Relaxed structures: GaAs0.875Sb0.125/In0.5Ga0.5P on GaAs(001)

Each layer is strained to the substrate's lattice, and an alloy is one quasirandom cell.

A superlattice of the two layers (As21Ga36In12P24Sb3), relaxed in r2SCAN:
96
Lattice="7.9917 0 0 0 7.9917 0 0 0 34.2767" pbc="T T T"
Ga 0.064 4.013 0.679
Ga 3.932 4.015 0.71
Ga 4.006 7.974 0.761
Ga 7.98 7.974 0.756
As 1.993 4.02 2.173
Sb 6 4.003 2.223
As 1.999 7.966 2.172
As 5.992 7.987 2.205
Ga 2.005 1.994 3.575
Ga 1.996 5.997 3.628
Ga 5.986 1.907 3.698
Ga 5.996 6.089 3.719
As 0.027 1.983 5.029
As 3.969 1.981 5.07
As 0.02 6.012 5.088
As 3.976 6.01 5.089
Ga 0.018 0.03 6.474
Ga 3.978 0.004 6.511
Ga 0.004 3.97 6.455
Ga 3.994 3.992 6.489
As 1.977 0.023 7.896
As 6.015 0.021 7.893
As 1.981 3.977 7.899
As 6.014 3.974 7.896
Ga 1.991 1.981 9.34
Ga 1.916 6.012 9.258
Ga 6.089 5.995 9.28
Ga 6 1.995 9.36
As 0.015 1.984 10.778
As 3.979 1.96 10.767
As 0.023 6.014 10.777
Sb 3.986 6.014 10.779
Ga 0.005 0.01 12.247
Ga 3.89 3.888 12.213
Ga 0.08 3.994 12.164
Ga 3.995 0.088 12.337
As 1.979 0.03 13.723
As 6.016 0.031 13.72
As 1.985 3.964 13.695
Sb 5.985 3.979 13.682
Ga 2.012 5.986 15.096
Ga 6.004 1.933 15.233
Ga 1.987 2.005 15.181
Ga 5.974 6.073 15.177
As 0.015 5.94 16.509
As 3.996 1.974 16.625
As 0.002 2.056 16.605
As 3.975 6.02 16.577
Ga 4.007 4.017 17.996
Ga 7.972 4.033 18.017
In 0.004 7.959 18.123
Ga 3.988 7.971 18.06
P 2.001 4.007 19.284
P 5.981 4.085 19.359
P 2.126 0 19.471
P 5.865 7.893 19.5
Ga 5.943 5.946 20.848
In 5.952 2.036 20.879
In 2.044 2.061 20.899
In 2.038 5.94 20.909
P 7.865 5.984 22.222
P 7.989 1.995 22.351
P 4.117 5.877 22.358
P 4.005 2.113 22.482
Ga 4.043 4.034 23.834
In 7.953 4.031 23.821
In 7.946 7.945 23.819
In 4.034 7.955 23.826
P 2.107 4.103 25.184
P 5.89 3.997 25.302
P 1.994 7.878 25.304
P 5.991 0.004 25.421
Ga 2.04 5.95 26.647
In 2.035 2.032 26.659
Ga 5.955 2.04 26.673
Ga 5.962 5.956 26.656
P 0 5.875 27.901
P 7.881 2.119 28.017
P 4.007 5.982 28.024
P 4.108 2.002 28.138
In 7.942 7.955 29.341
Ga 4.031 4.03 29.408
Ga 7.951 4.039 29.383
Ga 4.049 7.95 29.389
P 1.99 4.002 30.643
P 2.089 7.991 30.669
P 5.996 4.113 30.782
P 5.908 7.877 30.85
In 2.014 1.995 32.178
In 5.98 2.016 32.226
In 2.014 6.002 32.187
Ga 5.975 5.978 32.263
P 7.922 6.011 33.645
P 0.022 1.98 33.725
P 4.063 5.996 33.675
P 3.975 1.994 33.755
